Relaxed structures from a DFT study of Ge on Si's site next to interstitial F in Si (Fd-3m)

They can include metastable forms, forms that only their symmetry keeps from distorting, and reference structures, such as a clean host or a free molecule. Many lattices were held, and may come from another functional. Learned potentials proposed many of the starting structures, and made any amorphous part.

A supercell with the defect (1 F, 1 Ge and 63 Si atoms, charge +1), relaxed in r2SCAN:
65
Lattice="10.8884 0 0 0 0 10.8885 0 -10.8885 0" pbc="T T T"
Si 3.725 -2.365 0.361
Si 6.191 -4.83 0.648
Si 6.124 -10.214 0.689
Ge 0.607 -10.123 0.676
Si 3.407 -7.471 0.681
Si 8.831 -7.472 0.677
Si 0.687 -4.76 0.695
Si 8.834 -2.046 0.686
F 2.73 -1.444 1.454
Si 4.753 -8.839 2.033
Si 2.039 -6.126 2.043
Si 4.866 -3.506 2.032
Si 10.204 -3.385 2.042
Si 7.488 -0.675 2.041
Si 10.141 -8.779 2.091
Si 7.505 -6.141 2.054
Si 1.731 -0.377 2.398
Si 8.814 -10.195 3.424
Si 0.662 -7.453 3.423
Si 6.111 -7.483 3.404
Si 3.389 -4.757 3.391
Si 8.844 -4.752 3.407
Si 6.119 -2.033 3.385
Si 3.406 -10.109 3.503
Si 0.565 -2.039 3.52
Si 2.007 -8.784 4.824
Si 7.464 -8.834 4.776
Si 4.755 -6.112 4.756
Si 10.195 -6.101 4.779
Si 2.041 -3.385 4.766
Si 7.478 -3.388 4.757
Si 4.751 -0.689 4.764
Si 10.135 -0.649 4.836
Si 6.117 -10.218 6.122
Si 3.408 -7.467 6.143
Si 8.841 -7.483 6.131
Si 0.679 -4.753 6.125
Si 6.13 -4.767 6.111
Si 3.397 -2.04 6.132
Si 0.66 -10.194 6.154
Si 8.817 -2.047 6.152
Si 4.767 -8.852 7.479
Si 10.196 -8.834 7.508
Si 2.031 -6.132 7.469
Si 7.487 -6.121 7.483
Si 4.775 -3.406 7.464
Si 10.212 -3.394 7.485
Si 2.04 -0.674 7.482
Si 7.491 -0.672 7.477
Si 3.402 -10.213 8.838
Si 6.137 -7.505 8.835
Si 3.434 -4.819 8.794
Si 8.862 -4.771 8.84
Si 6.169 -2.062 8.803
Si 0.691 -2.038 8.842
Si 8.845 -10.219 8.854
Si 0.682 -7.479 8.854
Si 2.04 -3.492 10.118
Si 4.845 -0.669 10.126
Si 7.487 -8.854 10.21
Si 2.076 -8.818 10.193
Si 4.784 -6.15 10.191
Si 10.214 -6.117 10.217
Si 7.507 -3.411 10.194
Si 10.192 -0.711 10.206

A supercell with the defect (1 F, 1 Ge and 63 Si atoms, charge +1), relaxed in HSE06:
65
Lattice="10.8884 0 0 0 0 10.8885 0 -10.8885 0" pbc="T T T"
Si 3.725 -2.365 0.362
Si 6.191 -4.832 0.648
Si 6.123 -10.215 0.69
Ge 0.603 -10.121 0.674
Si 3.407 -7.471 0.681
Si 8.831 -7.472 0.677
Si 0.686 -4.761 0.695
Si 8.833 -2.046 0.686
F 2.743 -1.442 1.463
Si 4.753 -8.838 2.033
Si 2.039 -6.126 2.043
Si 4.868 -3.509 2.032
Si 10.203 -3.385 2.042
Si 7.488 -0.675 2.041
Si 10.139 -8.778 2.093
Si 7.505 -6.141 2.054
Si 1.732 -0.377 2.399
Si 8.813 -10.196 3.425
Si 0.662 -7.452 3.424
Si 6.111 -7.483 3.404
Si 3.389 -4.758 3.391
Si 8.843 -4.753 3.406
Si 6.119 -2.034 3.386
Si 3.407 -10.106 3.506
Si 0.564 -2.04 3.521
Si 2.006 -8.783 4.825
Si 7.464 -8.833 4.775
Si 4.755 -6.113 4.756
Si 10.195 -6.101 4.778
Si 2.041 -3.386 4.766
Si 7.478 -3.388 4.757
Si 4.751 -0.688 4.765
Si 10.135 -0.649 4.836
Si 6.117 -10.217 6.122
Si 3.408 -7.466 6.144
Si 8.84 -7.483 6.131
Si 0.679 -4.753 6.124
Si 6.129 -4.767 6.111
Si 3.396 -2.04 6.132
Si 0.66 -10.194 6.154
Si 8.817 -2.047 6.151
Si 4.768 -8.851 7.479
Si 10.196 -8.834 7.507
Si 2.031 -6.13 7.47
Si 7.487 -6.121 7.483
Si 4.775 -3.406 7.464
Si 10.212 -3.395 7.484
Si 2.039 -0.674 7.481
Si 7.491 -0.672 7.477
Si 3.402 -10.213 8.837
Si 6.137 -7.505 8.836
Si 3.433 -4.819 8.794
Si 8.862 -4.771 8.84
Si 6.17 -2.063 8.802
Si 0.69 -2.039 8.841
Si 8.844 -10.219 8.853
Si 0.681 -7.478 8.853
Si 2.039 -3.493 10.117
Si 4.847 -0.669 10.123
Si 7.487 -8.854 10.211
Si 2.076 -8.817 10.191
Si 4.784 -6.149 10.191
Si 10.214 -6.118 10.216
Si 7.507 -3.412 10.194
Si 10.19 -0.711 10.203

A supercell with the defect (1 F, 1 Ge and 63 Si atoms, charge +1), relaxed in PBEsol:
65
Lattice="10.8884 0 0 0 0 10.8885 0 -10.8885 0" pbc="T T T"
Si 3.73 -2.364 0.365
Ge 0.637 -10.16 0.639
Si 6.217 -4.863 0.636
Si 6.108 -10.223 0.689
Si 3.404 -7.47 0.681
Si 8.847 -7.497 0.679
Si 0.668 -4.773 0.703
Si 8.824 -2.049 0.682
F 2.982 -1.367 1.629
Si 4.737 -8.847 2.036
Si 2.035 -6.129 2.046
Si 4.886 -3.543 2.011
Si 10.184 -3.397 2.039
Si 7.48 -0.679 2.039
Si 10.172 -8.815 2.08
Si 7.52 -6.165 2.059
Si 1.737 -0.374 2.401
Si 8.817 -10.202 3.414
Si 0.655 -7.454 3.422
Si 6.105 -7.492 3.4
Si 3.391 -4.758 3.384
Si 8.827 -4.752 3.415
Si 6.099 -2.036 3.371
Si 3.378 -10.065 3.541
Si 0.567 -2.056 3.495
Si 4.731 -0.685 4.75
Si 7.466 -8.837 4.767
Si 4.753 -6.112 4.751
Si 10.187 -6.102 4.776
Si 2.042 -3.387 4.758
Si 7.459 -3.38 4.755
Si 10.142 -0.655 4.818
Si 1.991 -8.745 4.863
Si 6.116 -10.227 6.103
Si 8.834 -7.484 6.128
Si 0.683 -4.757 6.116
Si 6.121 -4.768 6.112
Si 3.39 -2.038 6.129
Si 8.819 -2.048 6.139
Si 0.65 -10.196 6.151
Si 3.414 -7.439 6.169
Si 4.776 -8.855 7.467
Si 10.186 -8.837 7.506
Si 2.033 -6.103 7.495
Si 7.483 -6.121 7.481
Si 4.765 -3.405 7.465
Si 10.21 -3.4 7.47
Si 2.034 -0.67 7.477
Si 7.492 -0.671 7.465
Si 3.404 -10.209 8.824
Si 0.678 -7.478 8.847
Si 6.132 -7.505 8.832
Si 3.422 -4.778 8.836
Si 8.863 -4.772 8.833
Si 6.171 -2.065 8.788
Si 0.672 -2.031 8.828
Si 8.826 -10.212 8.853
Si 4.843 -0.672 10.105
Si 7.472 -8.854 10.219
Si 2.082 -8.812 10.179
Si 4.778 -6.15 10.19
Si 10.208 -6.127 10.212
Si 1.998 -3.451 10.161
Si 7.504 -3.414 10.184
Si 10.171 -0.716 10.19

A supercell with the defect (1 F, 1 Ge and 63 Si atoms, charge +1), relaxed in RPBE:
65
Lattice="10.8884 0 0 0 0 10.8885 0 -10.8885 0" pbc="T T T"
Si 3.736 -2.37 0.356
Ge 0.624 -10.149 0.644
Si 6.211 -4.857 0.638
Si 6.111 -10.223 0.689
Si 3.406 -7.471 0.681
Si 8.841 -7.49 0.679
Si 0.672 -4.771 0.701
Si 8.824 -2.052 0.682
F 2.956 -1.365 1.603
Si 4.74 -8.847 2.037
Si 2.035 -6.129 2.045
Si 4.883 -3.539 2.016
Si 10.188 -3.396 2.039
Si 7.481 -0.679 2.039
Si 10.159 -8.802 2.087
Si 7.515 -6.16 2.058
Si 1.727 -0.368 2.411
Si 8.815 -10.202 3.417
Si 0.656 -7.452 3.424
Si 6.107 -7.492 3.401
Si 3.392 -4.759 3.385
Si 8.83 -4.752 3.412
Si 6.102 -2.036 3.374
Si 3.381 -10.067 3.539
Si 0.566 -2.056 3.501
Si 7.465 -8.838 4.77
Si 4.754 -6.114 4.753
Si 10.187 -6.101 4.777
Si 2.042 -3.389 4.76
Si 7.462 -3.382 4.755
Si 4.734 -0.684 4.752
Si 10.141 -0.654 4.821
Si 1.994 -8.748 4.86
Si 6.113 -10.224 6.106
Si 8.836 -7.485 6.129
Si 0.681 -4.755 6.118
Si 6.124 -4.768 6.111
Si 3.391 -2.038 6.128
Si 8.818 -2.048 6.14
Si 0.652 -10.195 6.152
Si 3.413 -7.441 6.167
Si 4.773 -8.853 7.471
Si 10.189 -8.836 7.507
Si 2.032 -6.107 7.491
Si 7.484 -6.122 7.482
Si 4.767 -3.406 7.463
Si 10.209 -3.399 7.474
Si 2.035 -0.671 7.477
Si 7.492 -0.669 7.463
Si 3.406 -10.212 8.826
Si 0.68 -7.479 8.847
Si 6.133 -7.506 8.834
Si 3.425 -4.785 8.827
Si 8.863 -4.774 8.835
Si 6.175 -2.066 8.786
Si 0.676 -2.034 8.829
Si 8.828 -10.213 8.851
Si 4.85 -0.675 10.104
Si 7.474 -8.856 10.218
Si 2.086 -8.812 10.178
Si 4.779 -6.149 10.19
Si 10.21 -6.126 10.213
Si 2.005 -3.46 10.151
Si 7.504 -3.417 10.185
Si 10.17 -0.72 10.188
